Relaxed structures: R-3c Zr3O(0001) on I41/amd YSi2(001)

3 cells of Zr3O(0001) on 5 of YSi2(001), with [1-210] along [1-10]; the film is strained by −0.9% and −4.7% in the plane and +2.3% along its normal. The learned potential PET-MAD placed the film on the substrate, for up to three pairs of terminations. DFT then relaxed up to 6 Å on each side of the interface, with the rest of the substrate held and the rest of the film rigid, and the same atoms of each slab alone.

The interface (15 O, 40 Si, 20 Y and 45 Zr atoms), relaxed in r2SCAN+rVV10:
120
Lattice="3.9527 3.9527 0 -11.8582 7.9054 0 0 0 40.32" pbc="T T F"
Si -1.973 3.947 6.913
Si 1.979 3.947 6.913
Si -9.879 7.899 6.913
Si -5.926 7.899 6.913
Si -1.973 7.899 6.913
Y 0.004 1.973 8.009
Y -7.901 5.926 8.009
Y -3.948 5.926 8.009
Y 0.005 5.926 8.009
Y -7.901 9.879 8.009
Si -1.973 3.949 9.2
Si 1.98 3.949 9.2
Si -9.879 7.902 9.2
Si -5.926 7.902 9.2
Si -1.973 7.902 9.2
Si -1.973 1.973 10.45
Si -5.926 5.926 10.45
Si -1.973 5.926 10.45
Si -9.878 9.879 10.45
Si -5.926 9.879 10.45
Y -3.953 3.952 11.641
Y 0 3.951 11.641
Y 3.953 3.951 11.641
Y -7.906 7.904 11.641
Y -3.953 7.904 11.641
Si -1.976 1.976 12.758
Si 1.976 1.976 12.758
Si -5.929 5.929 12.758
Si -1.976 5.929 12.758
Si -5.929 9.882 12.758
Si 0 1.976 14.01
Si -7.905 5.929 14.01
Si -3.953 5.929 14.01
Si 0 5.929 14.01
Si -7.905 9.882 14.01
Y -1.979 3.945 15.174
Y 1.976 3.938 15.187
Y -9.905 7.92 15.181
Y -5.926 7.912 15.152
Y -1.964 7.89 15.171
Si -7.9 5.939 16.337
Si -3.954 5.915 16.343
Si -0.044 1.965 16.384
Si 0.025 5.869 16.368
Si -7.918 9.914 16.362
Si -3.934 3.92 17.528
Si -7.911 7.922 17.529
Si -3.948 7.905 17.523
Si -0.02 3.921 17.637
Si 3.931 3.956 17.626
Y -5.921 5.935 18.623
Y -1.984 5.94 18.627
Y -5.905 9.868 18.625
Y 1.955 1.958 18.712
Y -2.004 1.93 18.754
Si -4.021 3.897 19.846
Si -3.845 8.002 19.838
Si -7.959 7.833 19.85
Si -0.106 3.963 20.013
Si -7.879 11.761 20
Zr -2.546 4.7 21.813
Zr -7.974 5.987 21.796
Zr -1.897 7.839 21.805
Zr -7.131 9.306 21.804
Zr -0.532 2.183 21.887
Zr 2.204 3.399 21.878
Zr 0.299 5.794 21.883
Zr -4.979 6.901 21.916
Zr -9.984 8.206 21.862
O -2.21 3.017 23.194
O -3.585 8.269 23.237
O -8.834 9.643 23.195
Zr -0.886 4.321 24.491
Zr -6.225 5.63 24.517
Zr -3.038 6.554 24.522
Zr -8.303 7.903 24.535
Zr -7.536 10.946 24.477
Zr -1.757 1.322 24.579
Zr 1.309 2.092 24.604
Zr -3.961 3.464 24.584
Zr -5.299 8.715 24.571
O -1.334 6.061 25.847
O -0.03 0.794 25.867
O -6.606 7.381 25.856
Zr -0.442 2.529 27.213
Zr 2.61 3.435 27.156
Zr -5.712 3.847 27.213
Zr -2.66 4.752 27.156
Zr 0.373 5.561 27.182
Zr -7.931 6.07 27.156
Zr -4.897 6.879 27.182
Zr -10.168 8.196 27.182
Zr -7.029 9.117 27.213
O 0.866 3.858 28.51
O -4.404 5.176 28.51
O -9.674 6.493 28.51
Zr -1.773 1.22 29.781
Zr 1.375 2.145 29.819
Zr -3.896 3.463 29.819
Zr -3.09 6.49 29.781
Zr -8.361 7.807 29.781
Zr -5.213 8.733 29.819
Zr -0.872 4.263 29.852
Zr -6.143 5.58 29.852
Zr -7.46 10.851 29.852
O -2.188 2.957 31.102
O -3.505 8.227 31.102
O -8.775 9.545 31.102
Zr -0.46 2.424 32.403
Zr 0.424 5.581 32.365
Zr -4.846 6.899 32.365
Zr -1.778 7.694 32.403
Zr -10.116 8.216 32.365
Zr -7.048 9.011 32.403
Zr 2.681 3.4 32.467
Zr -2.589 4.717 32.467
Zr -7.859 6.035 32.467
O 0.027 0.715 33.456
O -1.291 5.985 33.456
O -6.561 7.303 33.456

The strained slab of R-3c Zr3O(0001) alone (15 O and 45 Zr atoms), relaxed in r2SCAN+rVV10:
60
Lattice="3.9527 3.9527 0 -11.8582 7.9054 0 0 0 25.6" pbc="T T F"
Zr -0.534 2.517 7.016
Zr 2.521 3.381 7.03
Zr -2.749 4.698 7.029
Zr -8.02 6.015 7.029
Zr -1.852 7.786 7.016
Zr -7.122 9.104 7.016
Zr 0.389 5.64 7.118
Zr -4.881 6.957 7.118
Zr -10.152 8.275 7.118
O -2.247 3.011 8.37
O -3.564 8.281 8.37
O -8.835 9.599 8.37
Zr -1.717 1.288 9.641
Zr -0.924 4.329 9.59
Zr -6.195 5.646 9.59
Zr -3.035 6.558 9.641
Zr -8.305 7.875 9.641
Zr -7.512 10.916 9.59
Zr 1.291 2.109 9.687
Zr -3.979 3.427 9.687
Zr -5.297 8.697 9.687
O -0.018 0.78 10.971
O -1.336 6.051 10.971
O -6.606 7.368 10.971
Zr -0.44 2.518 12.34
Zr 2.611 3.423 12.283
Zr -5.71 3.836 12.34
Zr -2.659 4.741 12.283
Zr 0.374 5.55 12.309
Zr -7.929 6.058 12.283
Zr -4.896 6.868 12.309
Zr -10.166 8.185 12.309
Zr -7.028 9.106 12.34
O 0.868 3.847 13.637
O -4.403 5.164 13.637
O -9.673 6.482 13.637
Zr -1.772 1.208 14.908
Zr 1.376 2.134 14.946
Zr -3.894 3.452 14.946
Zr -3.089 6.479 14.908
Zr -8.359 7.796 14.908
Zr -5.212 8.722 14.946
Zr -0.871 4.252 14.979
Zr -6.141 5.569 14.979
Zr -7.459 10.84 14.979
O -2.186 2.946 16.229
O -3.504 8.216 16.229
O -8.774 9.534 16.229
Zr -0.458 2.412 17.53
Zr 0.426 5.57 17.492
Zr -4.845 6.888 17.492
Zr -1.776 7.683 17.53
Zr -10.115 8.205 17.492
Zr -7.046 9 17.53
Zr 2.683 3.388 17.594
Zr -2.588 4.706 17.594
Zr -7.858 6.024 17.594
O 0.028 0.704 18.582
O -1.289 5.974 18.582
O -6.56 7.292 18.582

The interface (15 O, 40 Si, 20 Y and 45 Zr atoms), relaxed in r2SCAN+rVV10:
120
Lattice="3.9527 3.9527 0 -11.8582 7.9054 0 0 0 40.32" pbc="T T F"
Si -1.973 3.947 7.302
Si 1.979 3.947 7.302
Si -9.879 7.899 7.302
Si -5.926 7.899 7.302
Si -1.973 7.899 7.302
Y 0.004 1.973 8.398
Y -7.901 5.926 8.398
Y -3.948 5.926 8.398
Y 0.005 5.926 8.398
Y -7.901 9.879 8.398
Si -1.973 3.949 9.59
Si 1.98 3.949 9.59
Si -9.879 7.902 9.59
Si -5.926 7.902 9.59
Si -1.973 7.902 9.59
Si -1.973 1.973 10.839
Si -5.926 5.926 10.839
Si -1.973 5.926 10.839
Si -9.878 9.879 10.839
Si -5.926 9.879 10.839
Y -3.953 3.952 12.03
Y 0 3.951 12.03
Y 3.953 3.951 12.03
Y -7.906 7.904 12.03
Y -3.953 7.904 12.03
Si -1.976 1.976 13.148
Si 1.976 1.976 13.148
Si -5.929 5.929 13.148
Si -1.976 5.929 13.148
Si -5.929 9.882 13.148
Si 0 1.976 14.4
Si -7.905 5.929 14.4
Si -3.953 5.929 14.4
Si 0 5.929 14.4
Si -7.905 9.882 14.4
Y 1.951 3.938 15.534
Y -5.86 3.929 15.586
Y -1.977 3.956 15.579
Y -9.848 7.892 15.557
Y -5.835 7.891 15.574
Si -0.092 1.92 16.724
Si -7.747 5.873 16.746
Si -7.835 9.839 16.709
Si -3.886 5.903 16.834
Si 0.053 5.902 16.806
Si -0.016 3.917 18.011
Si -7.776 7.833 17.988
Si -7.933 11.781 18.036
Si -3.878 3.914 18.051
Si -3.794 7.87 18.058
Y -9.953 9.794 18.73
Y -5.773 9.852 18.907
Y -1.834 1.877 19.325
Y -1.897 5.853 19.299
Y -5.827 5.959 19.281
Si 0.356 3.777 20.348
Si -3.929 3.852 20.363
Si -8.242 7.84 20.432
Si -3.85 8.054 20.411
Si -7.982 10.174 20.54
O -6.745 7.215 21.199
O -0.325 0.892 21.259
O -1.713 5.913 21.501
Zr -10.347 8.076 22.186
Zr 2.359 3.489 22.281
Zr 0.137 5.571 22.41
Zr -8.093 5.938 22.413
Zr -5.07 6.793 22.498
Zr -1.943 7.746 22.511
Zr -0.577 2.472 22.573
Zr -2.837 4.622 22.575
Zr -7.135 8.996 22.655
O 0.725 3.847 23.802
O -5.876 10.454 23.767
O -4.593 5.096 23.861
Zr 1.28 2.109 25.082
Zr 2.011 5.14 25.063
Zr -3.256 6.453 25.121
Zr -8.541 7.766 25.071
Zr -5.354 8.716 25.131
Zr -7.612 10.893 25.143
Zr -4.066 3.416 25.199
Zr -1.003 4.248 25.185
Zr -6.304 5.585 25.191
O -8.903 9.52 26.449
O -2.314 2.921 26.461
O -3.662 8.201 26.469
Zr -0.617 2.427 27.791
Zr 2.521 3.348 27.822
Zr -2.75 4.666 27.822
Zr 0.302 5.571 27.765
Zr -8.02 5.983 27.822
Zr -4.968 6.888 27.765
Zr -1.935 7.697 27.791
Zr -10.239 8.206 27.765
Zr -7.205 9.015 27.791
O -0.118 0.719 29.115
O -1.436 5.989 29.115
O -6.706 7.306 29.115
Zr 1.202 2.035 30.386
Zr -4.068 3.352 30.386
Zr -0.922 4.272 30.415
Zr -6.192 5.589 30.415
Zr -5.386 8.623 30.386
Zr -7.51 10.859 30.415
Zr 2.099 5.07 30.471
Zr -3.171 6.388 30.471
Zr -8.441 7.705 30.471
O 0.788 3.764 31.697
O -4.483 5.082 31.697
O -5.8 10.352 31.697
Zr -0.531 2.434 32.988
Zr -1.849 7.704 32.988
Zr -7.119 9.021 32.988
Zr 2.494 3.257 33.06
Zr -2.776 4.575 33.06
Zr 0.289 5.468 33.084
Zr -8.047 5.893 33.06
Zr -4.981 6.785 33.084
Zr -10.252 8.103 33.084

The strained slab of R-3c Zr3O(0001) alone (15 O and 45 Zr atoms), relaxed in r2SCAN+rVV10:
60
Lattice="3.9527 3.9527 0 -11.8582 7.9054 0 0 0 25.6" pbc="T T F"
O -0.132 0.756 6.958
O -1.449 6.027 6.958
O -6.72 7.344 6.958
Zr 2.546 3.42 7.935
Zr -2.724 4.738 7.935
Zr -7.994 6.055 7.936
Zr 0.25 5.497 8.008
Zr -5.021 6.815 8.008
Zr -10.291 8.132 8.008
Zr -0.537 2.468 8.08
Zr -1.854 7.739 8.08
Zr -7.125 9.056 8.08
O 0.793 3.807 9.341
O -4.477 5.125 9.341
O -5.795 10.395 9.341
Zr 1.312 2.082 10.605
Zr -3.958 3.4 10.605
Zr 2.121 5.109 10.584
Zr -3.149 6.427 10.584
Zr -8.419 7.745 10.584
Zr -5.276 8.67 10.605
Zr -0.944 4.229 10.675
Zr -6.214 5.547 10.675
Zr -7.532 10.817 10.675
O -2.26 2.895 11.952
O -3.577 8.165 11.952
O -8.847 9.483 11.952
Zr -0.547 2.396 13.289
Zr 2.592 3.316 13.32
Zr -2.679 4.634 13.32
Zr 0.373 5.539 13.263
Zr -7.949 5.952 13.32
Zr -4.897 6.857 13.263
Zr -1.864 7.666 13.289
Zr -10.168 8.175 13.263
Zr -7.134 8.983 13.289
O -0.047 0.687 14.614
O -1.365 5.957 14.614
O -6.635 7.275 14.614
Zr 1.273 2.003 15.884
Zr -3.997 3.321 15.884
Zr -0.851 4.24 15.913
Zr -6.121 5.558 15.913
Zr -5.314 8.591 15.884
Zr -7.439 10.828 15.913
Zr 2.17 5.039 15.969
Zr -3.1 6.356 15.969
Zr -8.37 7.674 15.969
O 0.859 3.733 17.195
O -4.412 5.05 17.195
O -5.729 10.321 17.195
Zr -0.46 2.402 18.486
Zr -1.778 7.672 18.486
Zr -7.048 8.99 18.486
Zr 2.565 3.226 18.559
Zr -2.705 4.543 18.559
Zr 0.36 5.436 18.582
Zr -7.976 5.861 18.559
Zr -4.91 6.754 18.582
Zr -10.181 8.071 18.582
